Relaxed point defects in MgIn4ON4 (Cmc21)

Each is one defect in a periodic cell, named by the atoms that it adds and removes. Nearby atoms may have rearranged, and its site needn't be the most stable one. Unless it was free, the lattice is the bulk crystal's, which may come from another functional.

Mg in place of one In atom (In47Mg13N48O12, charge -1), loosely relaxed in r2SCAN+rVV10:
120
Lattice="10.5125 0 0 0 0 -11.2257 5.2563 15.0878 0" pbc="T T T"
In 1.786 5.093 -11.207
In 8.725 5.094 -11.207
Mg 3.531 7.926 -11.19
Mg 6.977 7.926 -11.19
Mg 10.511 7.952 -11.182
N 5.255 5.219 -9.169
N 3.504 2.081 -9.099
N 7.008 2.081 -9.099
N 10.512 2.078 -9.096
N 8.762 5.2 -9.076
N 12.258 5.2 -9.076
O 3.497 7.942 -9.106
O 7.013 7.943 -9.108
O 10.511 7.941 -9.104
N 5.253 10.965 -9.088
N 8.756 10.962 -9.089
N 12.263 10.962 -9.088
N 7.005 14.068 -9.089
N 10.509 14.064 -9.089
N 14.013 14.068 -9.089
In 5.256 1.041 -8.452
In 3.545 4.176 -8.512
In 6.965 4.176 -8.512
In 10.511 4.15 -8.464
In 1.759 1.043 -8.448
In 8.754 1.043 -8.448
Mg 5.253 7.083 -8.404
Mg 8.757 7.106 -8.381
Mg 12.265 7.105 -8.381
In 3.504 9.968 -8.381
In 7.005 9.968 -8.381
In 10.511 9.974 -8.381
In 5.253 13.025 -8.432
In 8.756 13.022 -8.433
In 12.263 13.022 -8.433
N 1.754 1.02 -6.29
N 5.256 1.02 -6.292
N 8.759 1.02 -6.29
N 3.504 4.123 -6.332
N 7.006 4.123 -6.332
N 10.511 4.123 -6.297
O 8.759 7.147 -6.304
O 12.266 7.147 -6.304
O 5.256 7.151 -6.318
N 3.504 9.882 -6.251
N 7.007 9.883 -6.252
N 10.511 9.882 -6.253
N 5.254 13.007 -6.277
N 8.758 13.004 -6.278
N 12.262 13.003 -6.278
In 3.507 2.082 -5.641
In 7.007 2.082 -5.64
In 10.513 2.068 -5.634
In 5.256 5.099 -5.603
In 8.748 5.096 -5.589
In 12.276 5.096 -5.589
Mg 3.511 7.961 -5.568
Mg 7.001 7.962 -5.567
Mg 10.512 7.961 -5.57
In 5.255 10.94 -5.636
In 8.759 10.938 -5.636
In 12.265 10.938 -5.637
In 7.007 14.062 -5.63
In 10.51 14.062 -5.633
In 14.013 14.062 -5.63
N 3.506 2.093 -3.487
N 7.006 2.093 -3.486
N 10.512 2.08 -3.48
N 5.254 5.203 -3.491
N 8.752 5.197 -3.463
N 12.269 5.196 -3.463
O 3.507 7.935 -3.491
O 7.007 7.937 -3.494
O 10.512 7.937 -3.497
N 5.254 10.966 -3.475
N 8.756 10.961 -3.475
N 12.264 10.96 -3.475
N 7.006 14.07 -3.474
N 10.51 14.065 -3.478
N 14.012 14.07 -3.474
In 1.759 1.044 -2.826
In 5.256 1.04 -2.832
In 8.753 1.043 -2.826
In 3.52 4.161 -2.796
In 6.989 4.162 -2.796
In 10.511 4.152 -2.841
Mg 8.755 7.106 -2.763
Mg 12.265 7.105 -2.762
In 3.505 9.968 -2.762
In 7.004 9.968 -2.763
In 10.511 9.971 -2.764
In 5.253 13.027 -2.814
In 8.758 13.021 -2.815
In 12.262 13.021 -2.815
Mg 5.25 7.087 -2.724
N 1.764 1.032 -0.671
N 5.256 1.016 -0.68
N 8.748 1.032 -0.672
N 10.511 4.134 -0.681
N 3.571 4.168 -0.653
N 6.94 4.167 -0.653
O 5.254 7.08 -0.679
O 8.761 7.149 -0.697
O 12.262 7.149 -0.697
N 5.253 13.009 -0.661
N 8.757 12.998 -0.662
N 12.263 12.998 -0.663
N 3.507 9.867 -0.635
N 7.002 9.866 -0.635
N 10.511 9.878 -0.638
In 3.524 2.121 -0.031
In 6.989 2.12 -0.032
In 10.512 2.076 -0.024
Mg 5.256 5.167 0
In 5.255 10.937 -0.024
In 8.754 10.928 -0.024
In 12.268 10.929 -0.023
In 7.01 14.07 -0.019
In 10.51 14.063 -0.019
In 14.009 14.07 -0.019

In in place of one O atom (In49Mg12N48O11, charge +1), loosely relaxed in r2SCAN+rVV10:
120
Lattice="10.5125 0 0 0 0 -11.2257 5.2563 15.0878 0" pbc="T T T"
In 5.259 5.137 -11.182
Mg 3.522 8.002 -11.212
Mg 6.995 8.004 -11.213
In 10.518 7.068 -9.672
N 3.497 2.105 -9.086
N 7.022 2.109 -9.087
N 10.513 2.089 -9.083
O 3.572 7.971 -9.111
O 6.949 7.975 -9.112
N 8.837 10.929 -9.065
N 12.188 10.922 -9.063
N 5.256 11.022 -9.101
N 7.026 14.069 -9.092
N 10.516 14.1 -9.103
N 13.998 14.067 -9.092
N 5.257 5.238 -9.049
N 12.228 5.347 -9.028
N 8.799 5.353 -9.023
In 3.515 4.145 -8.461
In 7.002 4.15 -8.461
In 8.792 13.009 -8.452
In 12.235 13.004 -8.451
In 1.761 1.025 -8.433
In 5.26 1.047 -8.433
In 8.755 1.023 -8.435
In 10.513 4.118 -8.427
Mg 5.26 7.161 -8.394
In 3.504 10.044 -8.419
In 7.012 10.049 -8.421
In 5.257 13.066 -8.422
In 10.51 9.767 -8.276
Mg 12.766 7.035 -7.991
Mg 8.275 7.054 -7.991
N 1.763 1.029 -6.285
N 5.26 1.019 -6.283
N 8.756 1.028 -6.286
N 3.517 4.13 -6.306
N 6.998 4.128 -6.307
N 10.514 4.104 -6.289
O 5.256 7.147 -6.321
N 3.519 9.888 -6.299
N 6.995 9.888 -6.3
N 5.257 13.029 -6.275
N 8.762 13.017 -6.304
N 12.263 13.017 -6.303
O 8.681 7.134 -6.061
O 12.343 7.133 -6.064
N 10.513 9.875 -6.104
In 5.257 10.964 -5.65
In 8.734 10.961 -5.669
In 12.291 10.961 -5.669
In 10.515 2.034 -5.615
In 3.516 2.062 -5.622
In 7.004 2.062 -5.622
In 5.258 5.109 -5.556
In 10.513 14.048 -5.632
In 7.022 14.061 -5.635
In 14.004 14.06 -5.634
In 1.758 5.016 -5.52
In 8.757 5.017 -5.523
Mg 3.599 8.042 -5.486
Mg 6.913 8.042 -5.486
Mg 10.514 7.955 -5.458
N 3.514 2.082 -3.471
N 7.004 2.083 -3.47
N 10.515 2.075 -3.47
O 3.599 7.994 -3.499
O 6.915 7.995 -3.499
N 5.256 10.988 -3.489
N 8.703 11.003 -3.515
N 12.324 11.003 -3.515
N 7.014 14.086 -3.485
N 10.513 14.06 -3.476
N 14.012 14.087 -3.484
N 8.753 5.136 -3.431
N 12.274 5.136 -3.428
N 5.258 5.212 -3.428
O 10.514 7.913 -3.272
Mg 8.594 7.075 -2.935
Mg 12.433 7.075 -2.932
In 10.515 10.125 -2.898
In 1.758 1.035 -2.82
In 5.259 1.019 -2.826
In 8.76 1.035 -2.819
In 3.526 4.123 -2.792
In 6.99 4.124 -2.791
In 10.513 4.118 -2.794
In 5.257 13.049 -2.841
In 8.749 13.041 -2.805
In 12.277 13.04 -2.805
Mg 5.258 7.125 -2.715
In 3.519 10.023 -2.724
In 6.996 10.024 -2.724
Mg 10.512 7.892 -1.012
O 8.577 7.154 -0.942
O 12.449 7.153 -0.938
N 10.514 9.896 -0.776
N 1.761 1.024 -0.666
N 5.26 1.039 -0.671
N 8.756 1.022 -0.666
O 5.259 7.165 -0.671
N 5.256 13.047 -0.69
N 8.767 12.993 -0.652
N 12.258 12.99 -0.653
N 3.496 4.144 -0.625
N 7.023 4.147 -0.624
N 10.513 4.113 -0.636
N 3.51 9.929 -0.606
N 7.005 9.93 -0.607
In 3.503 2.07 -0.012
In 7.016 2.072 -0.012
In 10.515 2.052 -0.014
In 8.778 5.2 -0.019
In 12.253 5.196 -0.023
In 8.809 10.914 -0.009
In 12.219 10.912 -0.007
In 5.258 11.001 -0.026
In 7.018 14.055 -0.02
In 10.513 14.067 -0.028
In 14.007 14.054 -0.021

In in place of one O atom (In49Mg12N48O11, charge +3), loosely relaxed in r2SCAN+rVV10:
120
Lattice="10.5125 0 0 0 0 -11.2257 5.2563 15.0878 0" pbc="T T T"
In 5.259 5.14 -11.163
Mg 3.508 8.003 -11.178
Mg 7.008 8.004 -11.179
In 10.516 6.971 -9.325
N 3.491 2.101 -9.111
N 7.031 2.103 -9.111
N 10.514 2.074 -9.098
N 8.871 5.386 -9.051
N 12.159 5.383 -9.051
O 3.579 7.97 -9.107
O 6.943 7.97 -9.108
N 5.257 11.006 -9.123
N 8.79 10.961 -9.101
N 12.239 10.955 -9.1
N 7.015 14.073 -9.127
N 10.516 14.102 -9.134
N 14.009 14.069 -9.127
N 5.259 5.252 -9.023
In 5.261 1.042 -8.455
In 3.527 4.111 -8.465
In 6.991 4.112 -8.466
In 8.776 13.046 -8.47
In 12.251 13.041 -8.469
In 5.257 13.055 -8.455
In 1.76 1.01 -8.445
In 8.76 1.007 -8.446
In 10.514 4.052 -8.377
Mg 5.259 7.193 -8.395
In 3.518 10.043 -8.407
In 7.001 10.045 -8.409
In 10.513 9.977 -8.351
Mg 2.429 6.931 -7.932
Mg 8.091 6.935 -7.931
N 1.761 1.03 -6.301
N 5.26 1.039 -6.31
N 8.758 1.028 -6.302
N 10.514 4.111 -6.254
N 3.49 4.163 -6.322
N 7.027 4.163 -6.323
O 5.258 7.157 -6.319
N 3.516 9.872 -6.291
N 6.997 9.872 -6.294
N 5.256 13.021 -6.309
N 8.766 13.012 -6.327
N 12.258 13.01 -6.326
N 10.512 9.838 -6.221
O 8.692 7.127 -6.076
O 12.334 7.126 -6.077
In 5.257 10.966 -5.663
In 8.736 10.956 -5.693
In 12.288 10.955 -5.693
In 7.016 14.054 -5.659
In 10.512 14.059 -5.662
In 14.008 14.053 -5.658
In 10.516 2.022 -5.609
In 3.51 2.067 -5.644
In 7.011 2.067 -5.644
In 5.259 5.114 -5.574
In 8.767 5.027 -5.461
In 12.262 5.027 -5.46
Mg 3.587 8.041 -5.438
Mg 6.928 8.041 -5.439
Mg 10.515 7.958 -5.442
N 3.512 2.092 -3.496
N 7.006 2.092 -3.496
N 10.515 2.085 -3.469
N 5.256 10.984 -3.506
N 8.714 11.004 -3.546
N 12.311 11.003 -3.545
N 7.006 14.089 -3.513
N 10.513 14.068 -3.512
N 14.018 14.088 -3.512
N 5.258 5.221 -3.449
N 8.754 5.158 -3.366
N 12.274 5.157 -3.365
O 3.564 7.972 -3.444
O 6.952 7.974 -3.445
O 10.515 7.944 -3.23
In 5.26 1.021 -2.861
In 10.513 10.162 -2.872
In 5.256 13.049 -2.859
In 1.761 1.033 -2.846
In 8.758 1.032 -2.846
In 3.542 4.118 -2.803
In 6.974 4.118 -2.804
In 10.514 4.109 -2.774
Mg 8.633 7.087 -2.827
Mg 12.397 7.086 -2.824
In 8.748 13.056 -2.848
In 12.277 13.055 -2.847
Mg 5.259 7.125 -2.7
In 3.516 10.034 -2.748
In 6.999 10.034 -2.747
Mg 10.513 8.012 -0.944
N 1.755 1.032 -0.693
N 5.26 1.025 -0.706
N 8.763 1.031 -0.693
O 8.727 7.137 -0.75
O 12.299 7.136 -0.745
O 5.257 7.159 -0.651
N 10.513 9.975 -0.745
N 5.255 13.025 -0.71
N 8.757 13.016 -0.697
N 12.266 13.014 -0.696
N 3.53 4.123 -0.631
N 6.986 4.122 -0.632
N 10.514 4.13 -0.608
N 3.5 9.904 -0.633
N 7.013 9.906 -0.633
In 7.005 14.06 -0.055
In 10.512 14.058 -0.062
In 14.018 14.058 -0.055
In 3.512 2.037 -0.038
In 7.007 2.038 -0.038
In 10.515 2.038 -0.025
In 1.781 5.1 -0.022
In 8.735 5.102 -0.023
In 5.256 10.977 -0.049
In 8.768 10.962 -0.039
In 12.258 10.96 -0.038

In in place of one O atom (In49Mg12N48O11, charge +2, atomic moments summing to 0.6 μB), loosely relaxed in r2SCAN+rVV10:
120
Lattice="10.5125 0 0 0 0 -11.2257 5.2563 15.0878 0" pbc="T T T"
In 5.259 5.136 -11.174
Mg 3.518 8.003 -11.197
Mg 6.997 8.003 -11.197
In 10.517 7.042 -9.51
N 3.493 2.108 -9.098
N 7.028 2.11 -9.099
N 10.514 2.086 -9.089
O 3.574 7.971 -9.11
O 6.943 7.973 -9.11
N 8.814 10.943 -9.082
N 12.214 10.938 -9.08
N 5.256 11.017 -9.111
N 7.023 14.071 -9.109
N 10.515 14.103 -9.118
N 14.001 14.068 -9.108
N 5.259 5.246 -9.039
N 8.836 5.377 -9.045
N 12.194 5.371 -9.047
In 3.516 4.136 -8.467
In 7.002 4.138 -8.468
In 8.785 13.025 -8.459
In 12.24 13.02 -8.458
In 1.761 1.019 -8.439
In 5.261 1.048 -8.446
In 8.758 1.017 -8.439
In 10.514 4.092 -8.405
Mg 5.26 7.176 -8.392
In 3.513 10.045 -8.413
In 7.004 10.048 -8.414
In 5.257 13.064 -8.437
In 10.513 9.877 -8.308
Mg 8.195 7.007 -7.96
Mg 12.84 6.999 -7.96
N 1.761 1.029 -6.293
N 5.26 1.028 -6.298
N 8.757 1.028 -6.293
N 3.503 4.145 -6.316
N 7.014 4.145 -6.318
N 10.514 4.11 -6.274
O 5.257 7.154 -6.32
N 3.517 9.88 -6.294
N 6.996 9.88 -6.296
N 5.255 13.026 -6.29
N 8.763 13.014 -6.313
N 12.261 13.013 -6.313
N 10.512 9.857 -6.157
O 8.685 7.133 -6.059
O 12.341 7.132 -6.061
In 5.257 10.967 -5.656
In 8.735 10.959 -5.676
In 12.29 10.958 -5.676
In 10.515 2.03 -5.613
In 3.513 2.064 -5.636
In 7.008 2.064 -5.635
In 5.259 5.112 -5.57
In 7.018 14.058 -5.646
In 10.512 14.053 -5.647
In 14.005 14.057 -5.645
In 1.754 5.022 -5.492
In 8.762 5.022 -5.493
Mg 3.596 8.042 -5.458
Mg 6.917 8.043 -5.458
Mg 10.513 7.954 -5.45
N 3.514 2.083 -3.486
N 7.005 2.085 -3.485
N 10.515 2.08 -3.469
O 3.584 7.983 -3.47
O 6.932 7.983 -3.47
N 5.256 10.986 -3.497
N 8.71 11 -3.526
N 12.315 11 -3.526
N 7.01 14.086 -3.498
N 10.512 14.061 -3.494
N 14.013 14.086 -3.497
N 8.754 5.143 -3.4
N 12.276 5.143 -3.399
N 5.258 5.216 -3.443
O 10.514 7.924 -3.252
Mg 8.613 7.079 -2.886
Mg 12.415 7.079 -2.885
In 10.514 10.136 -2.878
In 1.76 1.033 -2.833
In 5.26 1.017 -2.845
In 8.759 1.033 -2.833
In 3.537 4.117 -2.802
In 6.981 4.118 -2.801
In 10.514 4.114 -2.786
In 5.256 13.049 -2.849
In 8.749 13.045 -2.824
In 12.276 13.044 -2.823
Mg 5.258 7.122 -2.707
In 3.518 10.028 -2.734
In 6.997 10.028 -2.734
Mg 10.513 7.936 -0.964
O 8.643 7.141 -0.857
O 12.383 7.139 -0.856
N 10.513 9.923 -0.754
N 1.758 1.03 -0.679
N 5.26 1.029 -0.689
N 8.762 1.028 -0.679
O 5.258 7.16 -0.663
N 5.256 13.038 -0.699
N 8.762 13.001 -0.672
N 12.262 12.999 -0.672
N 3.518 4.128 -0.633
N 7.001 4.129 -0.633
N 10.514 4.129 -0.621
N 3.507 9.918 -0.618
N 7.007 9.918 -0.618
In 10.516 2.049 -0.018
In 3.509 2.052 -0.024
In 7.012 2.053 -0.025
In 8.748 5.148 -0.027
In 12.282 5.145 -0.028
In 8.79 10.934 -0.022
In 12.236 10.932 -0.021
In 5.257 10.992 -0.036
In 7.012 14.058 -0.037
In 10.513 14.06 -0.043
In 14.011 14.057 -0.037

In in place of one N atom (In49Mg12N47O12, charge +2), loosely relaxed in r2SCAN+rVV10:
120
Lattice="10.5125 0 0 0 0 -11.2257 5.2563 15.0878 0" pbc="T T T"
In 1.787 5.098 -11.15
In 8.724 5.098 -11.153
Mg 10.514 7.965 -11.173
In 5.245 6.284 -9.332
N 3.518 2.073 -9.084
N 7 2.084 -9.081
N 10.515 2.086 -9.107
O 10.513 7.899 -9.091
N 5.255 11.002 -9.126
N 8.849 10.995 -9.15
N 12.173 10.998 -9.149
N 7.015 14.062 -9.122
N 10.511 14.067 -9.134
N 14.009 14.067 -9.121
N 1.828 5.181 -9.007
N 8.683 5.179 -9.012
O 3.668 7.929 -8.982
O 6.842 7.92 -9.001
In 7.081 10.102 -8.57
In 13.941 10.109 -8.561
In 1.742 1.024 -8.462
In 5.263 1.002 -8.451
In 8.773 1.03 -8.461
In 10.508 4.132 -8.457
In 8.773 13.047 -8.457
In 12.251 13.049 -8.457
In 10.512 9.937 -8.363
In 5.255 13.058 -8.445
In 3.522 4.055 -8.31
In 6.971 4.073 -8.306
Mg 8.739 7.095 -8.322
Mg 12.285 7.098 -8.319
Mg 5.255 8.408 -7.381
N 3.612 9.724 -6.427
N 6.901 9.721 -6.435
N 5.263 0.932 -6.304
N 1.749 0.981 -6.312
N 8.774 0.981 -6.312
N 10.516 4.069 -6.312
O 8.793 7.097 -6.278
O 12.233 7.099 -6.277
N 8.737 12.923 -6.313
N 12.289 12.923 -6.313
N 5.257 12.965 -6.298
N 3.522 4.081 -6.165
N 7.001 4.076 -6.156
N 10.513 9.827 -6.244
O 5.257 7.179 -5.853
In 8.702 10.854 -5.698
In 12.322 10.856 -5.695
In 7.011 14.024 -5.656
In 10.513 13.958 -5.657
In 14.015 14.025 -5.655
In 3.515 1.967 -5.628
In 7.01 1.968 -5.623
In 10.518 2.02 -5.619
In 8.8 5.054 -5.556
In 12.232 5.056 -5.56
In 5.257 10.93 -5.647
Mg 10.513 7.914 -5.534
In 5.261 5.061 -5.424
Mg 3.345 7.925 -5.426
Mg 7.169 7.924 -5.428
N 3.502 1.993 -3.494
N 7.014 1.996 -3.489
N 10.515 2.066 -3.465
O 10.514 7.901 -3.482
O 3.406 7.955 -3.453
O 7.111 7.957 -3.455
N 5.257 10.902 -3.495
N 8.731 10.923 -3.542
N 12.294 10.924 -3.54
N 7.003 14.034 -3.511
N 10.513 14.022 -3.514
N 14.022 14.036 -3.51
N 8.785 5.191 -3.442
N 12.241 5.19 -3.447
N 5.254 5.152 -3.241
Mg 5.259 7.211 -3.007
In 3.411 4.036 -2.892
In 7.098 4.04 -2.889
In 5.256 12.992 -2.863
In 8.757 12.991 -2.874
In 12.271 12.992 -2.872
In 1.742 0.982 -2.823
In 5.259 0.975 -2.828
In 8.776 0.984 -2.819
In 10.513 4.122 -2.784
In 10.514 9.959 -2.85
Mg 8.795 7.086 -2.707
Mg 12.233 7.085 -2.708
In 3.497 9.971 -2.707
In 7.018 9.973 -2.707
O 5.263 7.417 -1.013
N 1.759 1.023 -0.673
N 5.26 1.024 -0.68
N 8.756 1.027 -0.669
N 3.461 4.081 -0.73
N 7.039 4.093 -0.727
In 5.246 5.238 -0.679
N 10.514 9.856 -0.719
N 5.255 13.032 -0.716
N 8.766 13.022 -0.722
N 12.259 13.02 -0.72
N 10.512 4.154 -0.617
O 8.747 7.146 -0.641
O 12.28 7.144 -0.641
N 3.481 9.937 -0.576
N 7.034 9.943 -0.576
Mg 3.541 7.988 -0.056
Mg 6.978 7.995 -0.06
In 5.255 10.997 -0.062
In 8.824 10.978 -0.085
In 12.205 10.976 -0.084
In 7.013 14.055 -0.054
In 10.513 14.063 -0.062
In 14.011 14.057 -0.052
In 3.516 2.063 -0.019
In 7 2.071 -0.014
In 10.515 2.066 -0.031

In in place of one N atom (In49Mg12N47O12, charge +4), loosely relaxed in r2SCAN+rVV10:
120
Lattice="10.5125 0 0 0 0 -11.2257 5.2563 15.0878 0" pbc="T T T"
In 8.772 5.099 -11.188
In 12.259 5.098 -11.186
Mg 10.515 7.981 -11.16
Mg 3.436 8.001 -11.13
Mg 7.083 8 -11.137
In 5.263 6.445 -9.205
N 10.509 14.07 -9.158
N 3.52 2.09 -9.118
N 6.991 2.091 -9.118
N 10.513 2.087 -9.144
N 8.739 5.222 -9.056
N 12.288 5.223 -9.052
O 10.517 7.928 -9.095
N 5.258 10.987 -9.103
N 8.825 10.99 -9.142
N 12.194 10.993 -9.14
N 7.015 14.067 -9.139
N 14.007 14.068 -9.14
O 3.591 7.916 -8.961
O 6.936 7.913 -8.972
In 1.736 1.019 -8.486
In 5.256 0.998 -8.477
In 8.777 1.02 -8.488
In 10.512 4.117 -8.474
In 7.074 10.096 -8.513
In 13.951 10.104 -8.514
In 8.771 13.05 -8.473
In 5.254 13.061 -8.465
In 12.251 13.053 -8.472
In 3.408 4.061 -8.399
In 7.103 4.064 -8.4
In 10.512 9.963 -8.366
Mg 8.785 7.12 -8.319
Mg 12.249 7.121 -8.317
Mg 5.248 8.516 -7.084
N 3.617 9.735 -6.37
N 6.89 9.734 -6.371
N 5.258 0.946 -6.335
N 1.748 0.992 -6.342
N 8.769 0.993 -6.343
N 3.529 4.104 -6.261
N 6.988 4.103 -6.26
N 10.516 4.066 -6.333
O 8.822 7.1 -6.283
O 12.203 7.102 -6.282
N 8.737 12.938 -6.328
N 12.285 12.939 -6.327
N 5.254 12.993 -6.319
N 10.511 9.836 -6.246
In 3.511 1.974 -5.674
In 7.007 1.974 -5.675
In 8.72 10.889 -5.686
In 12.301 10.89 -5.687
In 7.013 14.037 -5.671
In 10.511 13.973 -5.672
In 14.009 14.038 -5.67
In 10.515 2.013 -5.646
In 8.801 5.057 -5.593
In 12.229 5.06 -5.593
O 5.257 7.194 -5.625
In 5.254 11 -5.603
Mg 10.512 7.929 -5.524
In 5.259 5.004 -5.449
Mg 3.204 7.977 -5.368
Mg 7.304 7.972 -5.374
N 3.499 2 -3.537
N 7.016 2 -3.538
N 10.515 2.064 -3.496
N 8.788 5.211 -3.481
N 12.242 5.213 -3.482
Mg 5.257 7.189 -3.474
O 10.515 7.907 -3.475
N 5.255 10.909 -3.47
N 8.732 10.92 -3.536
N 12.293 10.92 -3.537
N 7.001 14.028 -3.526
N 10.511 14.023 -3.53
N 14.022 14.029 -3.526
O 3.412 7.95 -3.401
O 7.104 7.947 -3.405
N 5.258 5.136 -3.223
In 1.74 0.973 -2.855
In 5.258 0.975 -2.867
In 8.777 0.974 -2.855
In 3.358 4.012 -2.917
In 7.159 4.012 -2.916
In 8.757 12.993 -2.878
In 12.268 12.993 -2.879
In 10.515 4.117 -2.839
In 10.514 9.967 -2.833
In 5.255 13.003 -2.849
Mg 8.809 7.09 -2.685
Mg 12.221 7.091 -2.682
In 3.493 9.991 -2.689
In 7.019 9.991 -2.694
In 5.258 5.096 -0.883
N 1.76 1.013 -0.705
N 5.258 1.018 -0.717
N 8.756 1.014 -0.704
N 3.445 4.089 -0.726
N 7.072 4.09 -0.725
N 10.515 4.127 -0.678
N 10.512 9.862 -0.706
N 5.255 13.01 -0.705
N 8.759 13.001 -0.729
N 12.263 13.002 -0.73
O 8.768 7.14 -0.635
O 12.265 7.141 -0.631
N 3.5 9.892 -0.569
N 7.012 9.89 -0.575
In 3.512 2.037 -0.051
In 7.003 2.038 -0.051
In 10.515 2.046 -0.068
O 5.259 7.05 -0.066
In 8.804 10.963 -0.076
In 12.218 10.965 -0.075
In 7.013 14.046 -0.067
In 10.511 14.046 -0.085
In 14.009 14.046 -0.067
In 5.257 10.978 -0.038

In in place of one N atom (In49Mg12N47O12, charge -2), loosely relaxed in r2SCAN+rVV10:
120
Lattice="10.5125 0 0 0 0 -11.2257 5.2563 15.0878 0" pbc="T T T"
In 3.52 2.064 -11.222
In 6.999 2.061 -11.221
In 5.257 5.122 -11.168
In 8.763 5.088 -11.168
In 12.264 5.093 -11.162
Mg 10.513 7.945 -11.172
Mg 3.496 8.008 -11.176
Mg 7.024 7.995 -11.201
In 5.216 10.956 -9.436
N 3.554 2.131 -9.078
N 6.963 2.128 -9.078
N 10.512 2.075 -9.083
N 5.256 5.232 -9.051
O 3.385 7.79 -9.1
O 7.113 7.781 -9.123
O 10.507 7.87 -9.115
N 8.754 10.921 -9.091
N 12.277 10.913 -9.08
N 10.516 14.05 -9.083
N 7.053 14.193 -9.079
N 13.971 14.191 -9.079
N 8.774 5.131 -9.049
N 12.244 5.132 -9.044
In 10.518 9.942 -8.453
In 8.733 13.005 -8.486
In 12.295 12.993 -8.479
In 5.257 1.009 -8.43
In 1.795 1.118 -8.44
In 8.72 1.114 -8.435
In 10.509 4.102 -8.416
In 3.525 4.176 -8.427
In 6.983 4.173 -8.429
Mg 8.815 7.02 -8.377
Mg 12.206 7.026 -8.372
Mg 5.239 7.157 -8.419
In 5.256 13.262 -8.283
In 7.174 9.754 -8.208
In 13.873 9.771 -8.091
N 5.257 1.047 -6.273
N 1.768 1.085 -6.286
N 8.744 1.083 -6.283
N 10.506 4.118 -6.259
N 3.506 4.156 -6.266
N 7.001 4.158 -6.268
O 8.772 7.132 -6.312
O 12.242 7.128 -6.301
O 5.242 7.153 -6.328
N 10.505 9.858 -6.318
N 8.776 13.04 -6.333
N 12.244 13.037 -6.322
N 7.044 9.872 -6.061
N 5.257 13.13 -6.101
N 13.936 9.856 -5.912
In 5.24 11.001 -5.679
In 8.83 11.004 -5.678
In 3.518 2.101 -5.605
In 6.995 2.103 -5.605
In 10.512 2.062 -5.596
Mg 7.003 7.891 -5.579
Mg 10.508 7.981 -5.554
In 12.158 11.012 -5.624
In 7.085 14.13 -5.636
In 10.511 14.081 -5.626
In 13.938 14.127 -5.632
In 5.254 5.129 -5.547
In 8.765 5.105 -5.546
In 12.251 5.098 -5.546
Mg 3.488 7.87 -5.527
O 7.007 7.816 -3.562
N 3.516 2.112 -3.459
N 7.003 2.109 -3.459
N 10.516 2.075 -3.451
O 3.501 7.811 -3.508
O 10.51 7.941 -3.478
N 8.859 11.032 -3.547
N 12.17 11.029 -3.49
N 7.088 14.132 -3.504
N 10.515 14.092 -3.469
N 13.941 14.128 -3.498
N 5.257 5.204 -3.425
N 8.77 5.195 -3.427
N 12.252 5.195 -3.427
N 5.271 10.991 -3.426
In 7.125 9.914 -3.098
In 13.925 9.922 -3.072
In 5.259 13.155 -3.021
In 5.258 1.043 -2.81
In 1.774 1.058 -2.792
In 8.746 1.057 -2.792
In 10.511 4.136 -2.807
In 3.504 4.164 -2.808
In 7.006 4.161 -2.808
In 8.772 13.036 -2.787
In 12.254 13.041 -2.769
Mg 5.258 7.113 -2.724
Mg 8.76 7.105 -2.733
Mg 12.257 7.102 -2.722
In 10.503 9.983 -2.694
N 7.145 9.763 -0.986
N 3.441 9.81 -0.924
N 5.26 13.111 -0.887
In 5.316 10.898 -0.799
N 5.259 1.002 -0.66
N 3.51 4.127 -0.656
N 7.001 4.123 -0.656
N 10.515 4.109 -0.659
O 8.782 7.11 -0.677
O 12.251 7.12 -0.668
O 5.259 7.154 -0.662
N 1.767 1.025 -0.649
N 8.752 1.025 -0.649
N 10.523 9.878 -0.576
N 8.747 12.983 -0.637
N 12.285 12.987 -0.62
In 10.516 2.052 -0.003
In 8.693 10.888 -0.042
In 12.345 10.89 -0.031
In 6.97 14.032 -0.005
In 10.514 14.027 -0.001
In 14.063 14.035 -0.005
